Relaxed surfaces of Y4MgS2 (Cmcm)

Miller indices refer to the conventional cell with roughly a = 4.0 Å, b = 13.2 Å, c = 13.7 Å. A slab's termination, or an adsorbate's site, needn't be the most stable one. Unless it was free, the lattice is the bulk crystal's, which may come from another functional.

A (130) slab with N added as an adsorbate (6 Mg, 1 N, 12 S and 24 Y atoms), relaxed in RPBE with the first 24 atoms held:
43
Lattice="8.9588 0 0 0 13.8324 0 0 0 23.171" pbc="T T F"
Mg 8.66 10.374 6.193
Y 2.901 10.374 6.811
S 3.508 7.694 6.955
Y 6.125 8.503 7.02
Y 6.125 12.245 7.02
S 3.508 13.054 6.955
S 7.159 0.852 7.461
S 7.159 6.064 7.461
Y 0.871 6.991 7.534
Y 0.871 13.758 7.534
Y 4.528 1.554 8.052
Mg 1.857 3.458 8.125
Y 7.653 3.458 8.124
Y 4.528 5.362 8.052
Y 0.237 10.374 9.376
Mg 6.033 10.374 9.526
Y 3.449 8.487 9.786
Y 3.449 12.262 9.786
S 0.795 7.743 10.056
S 0.795 13.005 10.056
Y 7.119 0 10.336
Y 7.119 6.916 10.336
S 4.484 0.827 10.615
S 4.484 6.089 10.615
Y 1.853 1.558 10.874
Y 1.853 5.359 10.875
Mg 8.263 3.458 11.14
Y 5.109 3.458 11.165
Mg 3.399 10.375 12.54
Y 6.549 10.373 12.538
Y 0.725 8.499 12.597
Y 0.724 12.249 12.597
Y 4.415 0.079 13.149
Y 4.419 6.835 13.15
S 7.054 7.792 13.197
S 7.052 12.957 13.197
S 1.771 0.711 13.676
S 1.774 6.206 13.678
Y 8.091 1.632 13.791
Y 8.093 5.286 13.791
Y 1.988 3.457 14.037
Mg 5.287 3.453 14.312
N 8.856 3.459 14.592

A (130) slab with N added as an adsorbate (6 Mg, 1 N, 12 S and 24 Y atoms), relaxed in RPBE with the first 24 atoms held:
43
Lattice="8.9588 0 0 0 13.8324 0 0 0 23.171" pbc="T T F"
Mg 8.66 10.374 6.193
Y 2.901 10.374 6.811
S 3.508 7.694 6.955
Y 6.125 8.503 7.02
Y 6.125 12.245 7.02
S 3.508 13.054 6.955
S 7.159 0.852 7.461
S 7.159 6.064 7.461
Y 0.871 6.991 7.534
Y 0.871 13.758 7.534
Y 4.528 1.554 8.052
Mg 1.857 3.458 8.125
Y 7.653 3.458 8.124
Y 4.528 5.362 8.052
Y 0.237 10.374 9.376
Mg 6.033 10.374 9.526
Y 3.449 8.487 9.786
Y 3.449 12.262 9.786
S 0.795 7.743 10.056
S 0.795 13.005 10.056
Y 7.119 0 10.336
Y 7.119 6.916 10.336
S 4.484 0.827 10.615
S 4.484 6.089 10.615
Y 1.81 1.625 10.943
Y 1.81 5.291 10.943
Mg 8.061 3.458 11.206
Y 4.902 3.458 11.281
N 2.741 3.458 11.843
Mg 3.43 10.374 12.538
Y 6.595 10.374 12.532
Y 0.749 8.489 12.617
Y 0.749 12.259 12.617
Y 4.417 6.979 13.13
Y 4.417 13.77 13.13
S 7.085 7.775 13.187
S 7.085 12.974 13.187
Y 8.089 1.571 13.733
Y 8.089 5.345 13.733
S 1.775 0.727 13.755
S 1.775 6.189 13.755
Y 2.342 3.458 13.901
Mg 5.59 3.458 14.484

A (130) slab (6 Mg, 12 S and 24 Y atoms), relaxed in RPBE with the first 24 atoms held:
42
Lattice="8.9588 0 0 0 13.8324 0 0 0 23.171" pbc="T T F"
Mg 8.66 10.374 6.193
Y 2.901 10.374 6.811
S 3.508 7.694 6.955
Y 6.125 8.503 7.02
Y 6.125 12.245 7.02
S 3.508 13.054 6.955
S 7.159 0.852 7.461
S 7.159 6.064 7.461
Y 0.871 6.991 7.534
Y 0.871 13.758 7.534
Y 4.528 1.554 8.052
Mg 1.857 3.458 8.125
Y 7.653 3.458 8.124
Y 4.528 5.362 8.052
Y 0.237 10.374 9.376
Mg 6.033 10.374 9.526
Y 3.449 8.487 9.786
Y 3.449 12.262 9.786
S 0.795 7.743 10.056
S 0.795 13.005 10.056
Y 7.119 0 10.336
Y 7.119 6.916 10.336
S 4.484 0.827 10.615
S 4.484 6.089 10.615
Y 1.829 1.571 10.878
Y 1.828 5.346 10.878
Mg 8.207 3.458 11.148
Y 5.047 3.458 11.298
Mg 3.419 10.374 12.547
Y 6.581 10.374 12.543
Y 0.746 8.47 12.618
Y 0.746 12.279 12.618
Y 4.401 0.075 13.137
Y 4.4 6.842 13.137
S 7.072 7.768 13.204
S 7.072 12.98 13.204
S 1.765 0.781 13.707
Y 8.107 1.588 13.652
Y 8.107 5.327 13.653
S 1.764 6.136 13.707
Y 2.373 3.458 13.858
Mg 5.574 3.46 14.48

A (130) slab with H added as an adsorbate (1 H, 6 Mg, 12 S and 24 Y atoms), relaxed in RPBE with the first 24 atoms held:
43
Lattice="8.9588 0 0 0 13.8324 0 0 0 23.171" pbc="T T F"
Mg 8.66 10.374 6.193
Y 2.901 10.374 6.811
S 3.508 7.694 6.955
Y 6.125 8.503 7.02
Y 6.125 12.245 7.02
S 3.508 13.054 6.955
S 7.159 0.852 7.461
S 7.159 6.064 7.461
Y 0.871 6.991 7.534
Y 0.871 13.758 7.534
Y 4.528 1.554 8.052
Mg 1.857 3.458 8.125
Y 7.653 3.458 8.124
Y 4.528 5.362 8.052
Y 0.237 10.374 9.376
Mg 6.033 10.374 9.526
Y 3.449 8.487 9.786
Y 3.449 12.262 9.786
S 0.795 7.743 10.056
S 0.795 13.005 10.056
Y 7.119 0 10.336
Y 7.119 6.916 10.336
S 4.484 0.827 10.615
S 4.484 6.089 10.615
Y 1.838 1.564 10.887
Y 1.838 5.352 10.887
Mg 8.239 3.457 11.102
Y 5.088 3.458 11.285
Mg 3.407 10.374 12.542
Y 0.731 8.457 12.624
Y 6.582 10.375 12.558
Y 0.731 12.292 12.624
Y 4.408 0.083 13.143
Y 4.408 6.836 13.142
S 7.072 7.749 13.208
S 7.072 13.001 13.209
Y 8.109 1.654 13.649
Y 8.11 5.263 13.647
S 1.767 0.771 13.705
S 1.767 6.146 13.706
Y 2.292 3.458 13.868
Mg 5.473 3.46 14.448
H 0.158 3.459 14.608

A (130) slab with H added as an adsorbate (1 H, 6 Mg, 12 S and 24 Y atoms), relaxed in RPBE with the first 24 atoms held:
43
Lattice="8.9588 0 0 0 13.8324 0 0 0 23.171" pbc="T T F"
Mg 8.66 10.374 6.193
Y 2.901 10.374 6.811
S 3.508 7.694 6.955
Y 6.125 8.503 7.02
Y 6.125 12.245 7.02
S 3.508 13.054 6.955
S 7.159 0.852 7.461
S 7.159 6.064 7.461
Y 0.871 6.991 7.534
Y 0.871 13.758 7.534
Y 4.528 1.554 8.052
Mg 1.857 3.458 8.125
Y 7.653 3.458 8.124
Y 4.528 5.362 8.052
Y 0.237 10.374 9.376
Mg 6.033 10.374 9.526
Y 3.449 8.487 9.786
Y 3.449 12.262 9.786
S 0.795 7.743 10.056
S 0.795 13.005 10.056
Y 7.119 0 10.336
Y 7.119 6.916 10.336
S 4.484 0.827 10.615
S 4.484 6.089 10.615
Y 1.83 1.577 10.867
Y 1.83 5.339 10.868
Mg 8.201 3.459 11.142
Y 5.039 3.458 11.295
Mg 3.434 10.374 12.52
Y 0.713 8.499 12.627
Y 6.623 10.374 12.569
Y 0.712 12.249 12.627
Y 4.395 0.058 13.131
Y 4.394 6.858 13.131
S 7.046 7.744 13.208
S 7.046 13.005 13.207
H 8.737 10.374 13.375
Y 8.106 1.593 13.648
Y 8.107 5.323 13.648
S 1.759 0.769 13.685
S 1.759 6.148 13.685
Y 2.362 3.458 13.849
Mg 5.562 3.46 14.483

A (130) slab with OH added as an adsorbate (1 H, 6 Mg, 1 O, 12 S and 24 Y atoms), relaxed in RPBE with the first 24 atoms held:
44
Lattice="8.9588 0 0 0 13.8324 0 0 0 23.171" pbc="T T F"
Mg 8.66 10.374 6.193
Y 2.901 10.374 6.811
S 3.508 7.694 6.955
Y 6.125 8.503 7.02
Y 6.125 12.245 7.02
S 3.508 13.054 6.955
S 7.159 0.852 7.461
S 7.159 6.064 7.461
Y 0.871 6.991 7.534
Y 0.871 13.758 7.534
Y 4.528 1.554 8.052
Mg 1.857 3.458 8.125
Y 7.653 3.458 8.124
Y 4.528 5.362 8.052
Y 0.237 10.374 9.376
Mg 6.033 10.374 9.526
Y 3.449 8.487 9.786
Y 3.449 12.262 9.786
S 0.795 7.743 10.056
S 0.795 13.005 10.056
Y 7.119 0 10.336
Y 7.119 6.916 10.336
S 4.484 0.827 10.615
S 4.484 6.089 10.615
Y 1.835 1.56 10.894
Y 1.836 5.357 10.894
Mg 8.245 3.458 11.113
Y 5.098 3.458 11.259
Mg 3.415 10.372 12.545
Y 0.735 8.48 12.614
Y 6.58 10.374 12.557
Y 0.735 12.268 12.614
Y 4.414 0.095 13.149
Y 4.415 6.821 13.148
S 7.075 7.753 13.213
S 7.075 12.995 13.212
S 1.765 0.751 13.687
Y 8.096 1.626 13.652
Y 8.096 5.289 13.654
S 1.766 6.166 13.69
Y 2.231 3.457 13.922
Mg 5.381 3.466 14.409
O 0.074 3.456 14.931
H 8.854 3.458 15.887

A (130) slab with OH added as an adsorbate (1 H, 6 Mg, 1 O, 12 S and 24 Y atoms), relaxed in RPBE with the first 24 atoms held:
44
Lattice="8.9588 0 0 0 13.8324 0 0 0 23.171" pbc="T T F"
Mg 8.66 10.374 6.193
Y 2.901 10.374 6.811
S 3.508 7.694 6.955
Y 6.125 8.503 7.02
Y 6.125 12.245 7.02
S 3.508 13.054 6.955
S 7.159 0.852 7.461
S 7.159 6.064 7.461
Y 0.871 6.991 7.534
Y 0.871 13.758 7.534
Y 4.528 1.554 8.052
Mg 1.857 3.458 8.125
Y 7.653 3.458 8.124
Y 4.528 5.362 8.052
Y 0.237 10.374 9.376
Mg 6.033 10.374 9.526
Y 3.449 8.487 9.786
Y 3.449 12.262 9.786
S 0.795 7.743 10.056
S 0.795 13.005 10.056
Y 7.119 0 10.336
Y 7.119 6.916 10.336
S 4.484 0.827 10.615
S 4.484 6.089 10.615
Y 1.83 1.583 10.862
Y 1.83 5.333 10.862
Mg 8.2 3.458 11.141
Y 5.038 3.458 11.292
Mg 3.541 10.374 12.478
Y 0.742 8.497 12.627
Y 6.708 10.374 12.594
Y 0.742 12.251 12.627
Y 4.392 0.057 13.128
Y 4.392 6.859 13.128
S 7.047 7.708 13.185
S 7.047 13.04 13.185
S 1.759 0.768 13.689
Y 8.113 1.61 13.656
Y 8.113 5.306 13.657
S 1.759 6.148 13.69
Y 2.368 3.458 13.848
O 8.874 10.374 13.792
Mg 5.557 3.458 14.489
H 8.795 10.374 14.762

A (130) slab (8 Mg, 16 S and 32 Y atoms, net moment 0.4 μB), relaxed in r2SCAN+rVV10:
56
Lattice="8.8511 0 0 0 13.6422 0 0 0 26.0012" pbc="T T F"
Mg 8.597 10.232 7.461
Y 2.894 10.232 7.958
S 3.479 7.575 8.135
S 3.479 12.889 8.135
Y 6.067 8.398 8.232
Y 6.067 12.065 8.232
S 7.1 0.85 8.722
S 7.1 5.971 8.722
Y 0.873 6.901 8.77
Y 0.873 13.562 8.77
Y 4.492 1.504 9.278
Y 4.492 5.317 9.278
Mg 1.899 3.411 9.364
Y 7.63 3.411 9.524
Y 0.303 10.232 10.547
Mg 5.997 10.232 10.761
Y 3.434 8.363 10.88
Y 3.434 12.101 10.88
S 0.807 7.635 11.318
S 0.807 12.828 11.318
Y 7.014 -0.001 11.493
Y 7.014 6.822 11.493
S 4.402 0.78 11.871
S 4.402 6.041 11.871
Y 1.814 1.583 12.071
Y 1.814 5.238 12.071
Y 5.011 3.411 12.185
Mg 8.069 3.411 12.564
Mg 3.341 10.232 13.437
Y 6.399 10.232 13.816
Y 0.745 8.404 13.93
Y 0.745 12.059 13.93
S 7.008 7.601 14.13
S 7.008 12.862 14.13
Y 4.396 0.001 14.508
Y 4.396 6.82 14.508
S 1.752 0.814 14.683
S 1.752 6.007 14.683
Y 7.976 1.541 15.121
Y 7.976 5.28 15.121
Mg 5.413 3.411 15.24
Y 2.256 3.411 15.454
Y 3.78 10.232 16.477
Mg 0.66 10.232 16.637
Y 6.918 8.326 16.723
Y 6.918 12.138 16.723
Y 1.686 0.08 17.231
Y 1.686 6.741 17.231
S 4.31 7.671 17.279
S 4.31 12.792 17.279
Y 5.343 1.577 17.77
Y 5.343 5.244 17.77
S 7.931 0.753 17.866
S 7.931 6.068 17.866
Y 8.516 3.411 18.044
Mg 2.813 3.411 18.54

A (130) slab with MgY4 beyond the crystal's formula (8 Mg, 14 S and 32 Y atoms, net moment 0.1 μB), relaxed in r2SCAN+rVV10:
54
Lattice="8.8511 0 0 0 13.6422 0 0 0 26.0012" pbc="T T F"
Mg 8.626 10.218 7.461
Y 2.918 10.266 7.963
S 3.476 7.594 8.141
Y 6.068 8.402 8.237
Y 6.092 12.027 8.27
S 7.097 0.848 8.71
S 7.09 5.966 8.724
Y 0.866 6.91 8.771
Y 0.86 13.552 8.801
Y 4.456 1.446 9.277
Mg 1.899 3.412 9.337
Y 4.479 5.318 9.267
Y 7.619 3.403 9.536
Y 0.299 10.243 10.565
Mg 5.986 10.211 10.792
Y 3.43 12.124 10.833
Y 3.427 8.366 10.878
S 0.802 7.637 11.323
S 0.791 12.828 11.344
Y 7.011 6.809 11.498
Y 7.001 13.634 11.488
S 4.404 0.785 11.886
S 4.39 6.044 11.862
Y 1.814 1.579 12.052
Y 1.8 5.233 12.064
Y 4.992 3.413 12.163
Mg 8.052 3.384 12.585
Mg 3.358 10.259 13.416
Y 6.418 10.229 13.838
Y 0.759 8.41 13.937
Y 0.745 12.064 13.949
S 7.021 7.598 14.139
S 7.006 12.858 14.116
Y 4.409 0.008 14.513
Y 4.399 6.833 14.503
S 1.768 0.814 14.657
S 1.757 6.005 14.679
Y 7.983 5.276 15.123
Y 7.98 1.518 15.168
Mg 5.424 3.432 15.209
Y 2.26 3.4 15.436
Y 3.792 10.239 16.465
Y 6.932 8.324 16.734
Mg 0.66 10.23 16.664
Y 6.955 12.197 16.724
Y 1.699 0.09 17.2
Y 1.693 6.732 17.23
S 4.32 7.676 17.278
S 4.314 12.794 17.291
Y 5.318 1.615 17.731
Y 5.343 5.241 17.764
S 7.934 6.049 17.86
Y 8.492 3.376 18.038
Mg 2.785 3.424 18.54

A (130) slab with S4Y8 beyond the crystal's formula (6 Mg, 16 S and 32 Y atoms, net moment 6.3 μB), relaxed in r2SCAN+rVV10:
54
Lattice="8.8511 0 0 0 13.6422 0 0 0 25.7019" pbc="T T F"
Y 5.428 10.232 7.822
S 6.15 7.61 7.974
S 6.15 12.854 7.974
Y 8.769 8.45 8.142
Y 8.769 12.013 8.142
S 0.915 0.835 8.565
S 0.915 5.986 8.565
Y 3.569 0.017 8.669
Y 3.569 6.804 8.669
Y 7.149 1.485 9.112
Y 7.149 5.336 9.112
Mg 4.574 3.411 9.228
Y 1.434 3.411 9.357
Y 2.915 10.232 10.341
Y 6.073 8.375 10.723
Mg 8.634 10.232 10.68
Y 6.073 12.089 10.723
S 3.459 7.648 11.17
S 3.459 12.816 11.17
Y 0.824 0.002 11.345
Y 0.824 6.819 11.345
S 7.064 0.774 11.713
S 7.064 6.047 11.713
Y 4.478 1.572 11.927
Y 4.478 5.249 11.927
Y 7.67 3.411 11.994
Mg 1.873 3.411 12.402
Mg 6.018 10.232 13.3
Y 0.221 10.232 13.708
Y 3.413 8.393 13.774
Y 3.413 12.07 13.774
S 0.827 7.595 13.989
S 0.827 12.868 13.989
Y 7.067 6.823 14.356
Y 7.067 13.64 14.356
S 4.432 0.827 14.532
S 4.432 5.994 14.532
Y 1.818 1.554 14.979
Mg 8.108 3.411 15.022
Y 1.818 5.267 14.979
Y 4.976 3.411 15.361
Y 6.457 10.232 16.345
Mg 3.317 10.232 16.474
Y 0.742 8.306 16.59
Y 0.742 12.157 16.59
Y 4.322 6.838 17.033
Y 4.322 13.625 17.033
S 6.977 7.656 17.137
S 6.977 12.807 17.137
Y 7.973 1.629 17.56
Y 7.973 5.192 17.56
S 1.741 0.788 17.728
S 1.741 6.033 17.728
Y 2.463 3.411 17.88

A (130) slab with MgY4 beyond the crystal's formula (8 Mg, 14 S and 32 Y atoms, net moment 2.9 μB), relaxed in r2SCAN+rVV10:
54
Lattice="8.8511 0 0 0 13.6422 0 0 0 26.0012" pbc="T T F"
Mg 8.605 10.258 7.449
Y 2.909 10.245 7.977
S 3.495 7.589 8.136
S 3.48 12.893 8.125
Y 6.088 8.424 8.266
Y 6.113 12.132 8.293
S 7.103 5.974 8.724
Y 0.882 6.893 8.769
Y 0.865 13.583 8.772
Y 4.455 1.514 9.302
Y 4.492 5.313 9.262
Mg 1.866 3.422 9.367
Y 7.588 3.38 9.5
Y 0.289 10.23 10.54
Mg 5.985 10.232 10.786
Y 3.433 8.365 10.882
Y 3.43 12.115 10.879
S 0.806 7.631 11.315
S 0.8 12.819 11.315
Y 7.005 0.019 11.476
Y 7.017 6.811 11.497
S 4.388 0.783 11.904
S 4.399 6.043 11.859
Y 1.8 1.567 12.072
Y 1.815 5.237 12.078
Y 5.004 3.413 12.181
Mg 8.065 3.419 12.552
Mg 3.345 10.223 13.449
Y 6.406 10.229 13.82
Y 0.745 8.405 13.923
Y 0.759 12.075 13.93
S 7.011 7.6 14.142
S 7.022 12.859 14.098
Y 4.393 6.832 14.504
Y 4.406 13.623 14.525
S 1.759 0.823 14.686
S 1.753 6.011 14.686
Y 7.98 1.527 15.122
Y 7.977 5.278 15.119
Mg 5.425 3.411 15.215
Y 2.27 3.413 15.461
Y 3.822 10.263 16.501
Mg 0.693 10.22 16.634
Y 6.918 8.329 16.74
Y 6.955 12.128 16.7
Y 1.694 0.059 17.229
Y 1.677 6.749 17.232
S 4.307 7.668 17.277
Y 5.297 1.511 17.708
Y 5.322 5.218 17.736
S 7.93 0.749 17.876
S 7.915 6.053 17.865
Y 8.501 3.398 18.024
Mg 2.805 3.385 18.552

A (130) slab with Mg2 beyond the crystal's formula (10 Mg, 16 S and 32 Y atoms, net moment 2.1 μB), relaxed in r2SCAN+rVV10:
58
Lattice="8.8511 0 0 0 13.6422 0 0 0 28.0919" pbc="T T F"
Mg 7.548 3.411 8.238
Mg 5.071 10.232 8.419
Y 8.215 10.232 8.998
S 8.81 7.598 9.214
S 8.81 12.865 9.214
Y 2.549 8.42 9.282
Y 2.549 12.043 9.282
S 3.535 0.838 9.75
S 3.535 5.983 9.75
Y 6.204 0.022 9.751
Y 6.204 6.799 9.751
Y 0.917 1.521 10.268
Y 0.917 5.3 10.268
Y 4.077 3.411 10.394
Mg 7.145 3.411 10.882
Y 5.592 10.232 11.517
Mg 2.474 10.232 11.819
Y 8.744 8.381 11.946
Y 8.744 12.082 11.946
S 6.127 7.613 12.266
S 6.127 12.85 12.266
Y 3.503 0.018 12.535
Y 3.503 6.803 12.535
S 0.886 0.779 12.89
S 0.886 6.042 12.89
Y 7.154 1.515 13.246
Y 1.478 3.411 13.229
Y 7.154 5.306 13.246
Mg 4.581 3.411 13.489
Mg 8.642 10.232 14.603
Y 6.069 8.337 14.846
Y 6.069 12.127 14.846
Y 2.894 10.232 14.863
S 3.486 7.6 15.201
S 3.486 12.863 15.201
Y 0.869 6.839 15.557
Y 0.869 13.624 15.557
S 7.096 0.792 15.826
S 7.096 6.029 15.826
Y 4.479 1.56 16.146
Y 4.479 5.261 16.146
Mg 1.898 3.411 16.273
Y 7.632 3.411 16.575
Mg 6.078 10.232 17.21
Y 0.295 10.232 17.698
Y 3.455 8.343 17.824
Y 3.455 12.121 17.824
Y 7.019 6.843 18.341
S 0.837 7.659 18.342
S 0.837 12.804 18.342
Y 7.019 13.62 18.341
Y 1.823 1.599 18.81
Y 1.823 5.222 18.81
S 4.414 0.777 18.878
S 4.414 6.044 18.878
Y 5.008 3.411 19.094
Mg 8.152 3.411 19.673
Mg 5.675 10.232 19.854

A (130) slab with S2Y8 beyond the crystal's formula (6 Mg, 14 S and 32 Y atoms, net moment 4.4 μB), relaxed in r2SCAN+rVV10:
52
Lattice="8.8511 0 0 0 13.6422 0 0 0 25.7019" pbc="T T F"
Y 5.468 10.243 7.821
S 6.157 7.613 7.982
Y 8.774 8.441 8.135
Y 0.017 11.967 8.179
S 0.901 0.852 8.559
S 0.909 5.98 8.577
Y 3.526 0.025 8.703
Y 3.565 6.819 8.666
Y 7.115 1.432 9.104
Y 7.142 5.332 9.106
Mg 4.576 3.411 9.205
Y 1.424 3.409 9.383
Y 2.926 10.254 10.33
Y 6.074 12.118 10.643
Y 6.063 8.381 10.718
Mg 8.634 10.204 10.696
S 3.449 7.65 11.173
S 3.452 12.825 11.193
Y 0.816 13.625 11.344
Y 0.821 6.802 11.358
S 7.066 0.777 11.72
S 7.05 6.051 11.703
Y 4.48 1.572 11.922
Y 4.463 5.241 11.919
Y 7.647 3.412 11.98
Mg 1.853 3.371 12.44
Mg 6.039 10.272 13.262
Y 0.245 10.23 13.722
Y 3.428 8.401 13.782
Y 3.411 12.07 13.78
S 0.842 7.591 13.999
S 0.825 12.865 13.982
Y 7.07 6.841 14.344
Y 7.075 0.017 14.358
S 4.439 0.818 14.509
S 4.442 5.993 14.529
Mg 8.108 3.438 15.006
Y 1.828 5.262 14.984
Y 1.817 1.524 15.059
Y 4.965 3.388 15.372
Y 6.467 10.233 16.319
Mg 3.316 10.231 16.497
Y 0.749 8.31 16.596
Y 0.777 12.21 16.598
Y 4.327 6.823 17.036
Y 4.365 13.617 16.998
S 6.982 7.662 17.125
S 6.99 12.79 17.143
Y 7.874 1.676 17.523
Y 7.968 5.201 17.567
S 1.734 6.029 17.72
Y 2.424 3.399 17.881
